Relaxed surfaces of Ca2Zr3O8 (C2/m)

Miller indices refer to the conventional cell with roughly a = 10.9 Å, b = 6.5 Å, c = 5.6 Å, beta = 112.7°. A slab's termination, or an adsorbate's site, needn't be the most stable one. Unless it was free, the lattice is the bulk crystal's, which may come from another functional.

A (100) slab with F added as an adsorbate (4 Ca, 1 F, 16 O and 6 Zr atoms, net moment 1 μB), relaxed in r2SCAN with the first 16 atoms held:
27
Lattice="5.4217 0 0 0 6.5136 0 0 0 24.9253" pbc="T T F"
Ca 0.615 0 6.705
O 2.698 0 7.348
O 5.161 1.786 7.488
O 2.46 3.257 7.543
O 5.161 4.727 7.488
Zr 3.397 1.571 8.532
Zr 3.397 4.942 8.532
Zr 0.688 3.257 8.605
O 4.157 0 9.623
O 4.247 3.257 9.639
O 1.703 1.802 9.745
O 1.703 4.712 9.745
Ca 0.727 0 10.907
Ca 2.651 3.257 11.518
O 1.675 1.455 12.68
O 1.675 5.059 12.68
O 4.665 0.005 12.812
O 4.674 3.262 12.829
Zr 2.835 0.001 13.715
Zr 0.137 1.65 14.092
Zr 0.146 4.855 14.089
O 3.673 1.541 14.823
O 3.667 4.939 14.795
O 1.047 6.512 14.938
O 0.907 3.253 15.017
Ca 2.949 3.247 16.235
F 4.58 3.292 17.421

A (100) slab with F added as an adsorbate (4 Ca, 1 F, 16 O and 6 Zr atoms, net moment 1 μB), relaxed in r2SCAN with the first 16 atoms held:
27
Lattice="5.4217 0 0 0 6.5136 0 0 0 24.9253" pbc="T T F"
Ca 0.615 0 6.705
O 2.698 0 7.348
O 5.161 1.786 7.488
O 2.46 3.257 7.543
O 5.161 4.727 7.488
Zr 3.397 1.571 8.532
Zr 3.397 4.942 8.532
Zr 0.688 3.257 8.605
O 4.157 0 9.623
O 4.247 3.257 9.639
O 1.703 1.802 9.745
O 1.703 4.712 9.745
Ca 0.727 0 10.907
Ca 2.651 3.257 11.518
O 1.675 1.455 12.68
O 1.675 5.059 12.68
O 4.671 3.266 12.812
O 4.555 6.496 12.816
Zr 2.691 0.068 13.78
Zr 0.066 4.797 13.942
Zr 5.395 1.688 13.953
O 3.499 4.816 14.781
O 0.928 6.508 14.873
O 3.635 1.443 14.958
O 0.743 3.232 15.057
Ca 2.746 3.153 16.115
F 3.885 4.645 17.057

A (100) slab with F added as an adsorbate (4 Ca, 1 F, 16 O and 6 Zr atoms, net moment 1 μB), relaxed in r2SCAN with the first 16 atoms held:
27
Lattice="5.4217 0 0 0 6.5136 0 0 0 24.9253" pbc="T T F"
Ca 0.615 0 6.705
O 2.698 0 7.348
O 5.161 1.786 7.488
O 2.46 3.257 7.543
O 5.161 4.727 7.488
Zr 3.397 1.571 8.532
Zr 3.397 4.942 8.532
Zr 0.688 3.257 8.605
O 4.157 0 9.623
O 4.247 3.257 9.639
O 1.703 1.802 9.745
O 1.703 4.712 9.745
Ca 0.727 0 10.907
Ca 2.651 3.257 11.518
O 1.675 1.455 12.68
O 1.675 5.059 12.68
O 4.698 3.248 12.702
O 4.581 6.504 12.779
Zr 2.761 6.493 13.818
Zr 0.01 1.731 13.886
Zr 5.362 4.764 13.851
O 3.654 1.508 14.824
O 3.596 4.945 14.871
O 0.911 6.508 14.877
O 0.715 3.294 14.978
Ca 2.664 3.061 15.996
F 1.552 1.314 16.759

A (100) slab (4 Ca, 16 O and 6 Zr atoms), relaxed in HSE06+D4 with the first 16 atoms held:
26
Lattice="5.4217 0 0 0 6.5136 0 0 0 24.9253" pbc="T T F"
Ca 0.615 0 6.705
O 2.698 0 7.348
O 5.161 1.786 7.488
O 2.46 3.257 7.543
O 5.161 4.727 7.488
Zr 3.397 1.571 8.532
Zr 3.397 4.942 8.532
Zr 0.688 3.257 8.605
O 4.157 0 9.623
O 4.247 3.257 9.639
O 1.703 1.802 9.745
O 1.703 4.712 9.745
Ca 0.727 0 10.907
Ca 2.651 3.257 11.518
O 1.675 1.455 12.68
O 1.675 5.059 12.68
O 4.551 0 12.783
O 4.651 3.257 12.795
Zr 2.689 0 13.804
Zr 5.403 1.685 13.876
Zr 5.403 4.829 13.876
O 0.918 0 14.852
O 3.641 1.469 14.906
O 3.641 5.045 14.906
O 0.677 3.257 15.046
Ca 2.76 3.257 15.665

A (100) slab with F added as an adsorbate (4 Ca, 1 F, 16 O and 6 Zr atoms, net moment 1 μB), relaxed in HSE06+D4 with the first 16 atoms held:
27
Lattice="5.4217 0 0 0 6.5136 0 0 0 24.9253" pbc="T T F"
Ca 0.615 0 6.705
O 2.698 0 7.348
O 5.161 1.786 7.488
O 2.46 3.257 7.543
O 5.161 4.727 7.488
Zr 3.397 1.571 8.532
Zr 3.397 4.942 8.532
Zr 0.688 3.257 8.605
O 4.157 0 9.623
O 4.247 3.257 9.639
O 1.703 1.802 9.745
O 1.703 4.712 9.745
Ca 0.727 0 10.907
Ca 2.651 3.257 11.518
O 1.675 1.455 12.68
O 1.675 5.059 12.68
O 4.679 3.264 12.8
O 4.546 6.488 12.813
Zr 2.682 0.072 13.763
Zr 5.387 1.687 13.929
Zr 0.07 4.789 13.915
O 3.492 4.811 14.766
O 0.922 6.506 14.836
O 3.633 1.438 14.926
O 0.739 3.227 15.02
Ca 2.73 3.136 16.084
F 3.858 4.629 17.006
